Relaxed crystal structures

MgSiN2 (R-3m), relaxed in r2SCAN:
{"group": "R-3m", "cell": {"a": 2.827, "c": 14.54}, "sites": [["Mg", "3a", 0, 0, 0], ["Si", "3b", 0, 0, 0.5], ["N", "6c", 0, 0, 0.2368]]}

AlBN2 (I-42d), relaxed in r2SCAN:
{"group": "I-42d", "cell": {"a": 4.076, "c": 7.668}, "sites": [["Al", "4a", 0, 0, 0], ["B", "4b", 0, 0, 0.5], ["N", "8d", 0.3039, 0.25, 0.125]]}

LiVN2 (Pna21), relaxed in r2SCAN:
{"group": "Pna2_1", "cell": {"a": 5.418, "b": 6.59, "c": 5.017}, "sites": [["Li", "4a", 0.0818, 0.6229, -0.0134], ["V", "4a", 0.0742, 0.1255, 0], ["N", "4a", 0.0543, 0.0997, 0.3544], ["N", "4a", 0.105, 0.6541, 0.4112]]}
